Relaxed surfaces of GeNb2Mo2S8 (Cmce)

Miller indices refer to the conventional cell with roughly a = 6.5 Å, b = 11.3 Å, c = 13.4 Å. A slab's termination, or an adsorbate's site, needn't be the most stable one. Unless it was free, the lattice is the bulk crystal's, which may come from another functional.

A (001) slab (4 Ge, 8 Mo, 8 Nb and 32 S atoms), relaxed in r2SCAN+rVV10:
52
Lattice="6.5242 0 0 0.0038 11.2981 0 0 0 28.2662" pbc="T T F"
Ge 4.875 2.796 7.791
S 1.678 0.938 9.187
S 4.888 0.866 9.166
S 0.101 3.829 9.182
S 3.214 3.791 9.169
S 1.624 6.609 9.2
S 4.944 6.651 9.221
S 3.303 9.431 9.209
S 6.525 9.403 9.197
Nb 0.055 0.005 10.741
Nb 4.943 2.845 10.749
Nb 3.298 5.693 10.745
Mo 1.64 2.795 10.75
Mo 0.012 5.657 10.767
Nb 1.68 8.504 10.767
Mo 4.896 8.51 10.774
Mo 3.265 11.29 10.757
S 4.886 0.948 12.308
S 1.693 0.968 12.323
S 3.266 3.746 12.304
S 0.047 3.778 12.301
S 1.616 6.598 12.338
S 4.947 6.629 12.32
S 6.527 9.407 12.341
S 3.305 9.452 12.338
Ge 0 0 14.133
Ge 3.264 5.649 14.133
S 3.223 1.846 15.928
S 0.001 1.891 15.925
S 1.581 4.669 15.946
S 4.912 4.7 15.928
S 4.835 10.33 15.943
S 6.481 7.52 15.965
S 3.262 7.552 15.963
S 1.642 10.35 15.958
Mo 3.263 0.008 17.509
Mo 1.632 2.788 17.493
Nb 4.848 2.794 17.499
Nb 3.23 5.605 17.521
Mo 6.516 5.641 17.499
Nb 1.585 8.453 17.517
Mo 4.888 8.503 17.516
Nb 6.473 11.293 17.525
S 1.584 4.648 19.045
S 0.003 1.895 19.069
S 3.225 1.867 19.057
S 4.904 4.689 19.066
S 3.314 7.507 19.097
S 6.427 7.469 19.084
S 1.64 10.432 19.1
S 4.85 10.36 19.079
Ge 1.653 8.503 20.476

A (001) slab (8 Ge, 16 Mo, 16 Nb and 64 S atoms), relaxed in r2SCAN+rVV10 with the first 54 atoms held:
104
Lattice="6.5242 0 0 0.0038 11.2981 0 0 0 41.7523" pbc="T T F"
Ge 0 0 14.133
Ge 3.264 5.649 14.133
S 0.008 1.897 15.937
S 3.218 1.857 15.942
S 1.577 4.675 15.947
S 4.91 4.707 15.937
S 3.272 7.546 15.937
S 6.482 7.506 15.942
S 4.841 10.324 15.947
S 1.65 10.356 15.937
Mo 3.26 -0.001 17.505
Mo 1.63 2.823 17.505
Nb 4.85 2.799 17.487
Nb 3.22 5.624 17.522
Mo 6.524 5.648 17.505
Nb 1.59 8.448 17.487
Mo 4.894 8.473 17.505
Nb 6.484 11.273 17.522
S 0.016 1.882 19.072
S 3.207 1.851 19.062
S 1.588 4.682 19.068
S 4.902 4.721 19.072
S 3.28 7.531 19.072
S 6.471 7.5 19.062
S 4.852 10.331 19.068
S 1.642 10.37 19.072
Ge 4.894 2.825 20.876
Ge 1.634 8.474 20.876
S 4.886 0.928 22.68
S 1.676 0.967 22.685
S 0.057 3.798 22.69
S 3.248 3.767 22.68
S 1.626 6.577 22.68
S 4.94 6.616 22.685
S 3.321 9.447 22.69
S 6.512 9.416 22.68
Nb 0.044 0.026 24.23
Mo 3.264 0.001 24.248
Mo 1.634 2.826 24.248
Mo 0.004 5.65 24.248
Nb 3.308 5.675 24.23
Mo 4.898 8.475 24.248
Nb 4.938 2.85 24.265
Nb 1.678 8.499 24.265
S 4.878 0.942 25.815
S 1.687 0.974 25.805
S 0.046 3.792 25.811
S 3.256 3.752 25.815
S 1.618 6.591 25.815
S 4.951 6.623 25.805
S 3.31 9.441 25.811
S 6.52 9.401 25.815
Ge 0 0 27.619
Ge 3.264 5.649 27.619
Ge 4.872 2.794 7.79
S 1.676 0.935 9.187
S 4.887 0.865 9.167
S 0.099 3.831 9.181
S 3.213 3.792 9.17
S 1.622 6.611 9.202
S 4.944 6.652 9.224
S 3.302 9.428 9.212
S 6.525 9.4 9.201
Nb 0.053 0.003 10.743
Mo 1.638 2.794 10.747
Nb 4.942 2.845 10.748
Nb 3.297 5.694 10.746
Mo 0.012 5.658 10.77
Nb 1.68 8.504 10.772
Mo 4.895 8.511 10.779
Mo 3.264 11.289 10.756
S 4.883 0.948 12.307
S 1.693 0.968 12.323
S 3.263 3.744 12.3
S 0.047 3.777 12.301
S 1.616 6.597 12.342
S 4.945 6.628 12.324
S 0.003 9.408 12.347
S 3.304 9.453 12.342
S 3.224 1.845 29.411
S 0.001 1.891 29.405
S 1.583 4.671 29.429
S 4.912 4.701 29.411
S 1.645 10.35 29.445
S 4.835 10.33 29.43
S 6.481 7.521 29.451
S 3.265 7.554 29.452
Mo 3.264 0.009 30.996
Mo 1.633 2.787 30.973
Nb 4.848 2.795 30.98
Nb 3.231 5.604 31.006
Mo 6.516 5.641 30.983
Nb 1.586 8.454 31.005
Mo 4.89 8.504 31.005
Nb 6.475 11.295 31.009
S 3.226 1.871 32.541
S 1.584 4.646 32.528
S 0.003 1.898 32.551
S 4.906 4.687 32.55
S 3.315 7.506 32.583
S 6.429 7.467 32.571
S 1.641 10.433 32.585
S 4.852 10.363 32.566
Ge 1.656 8.504 33.962
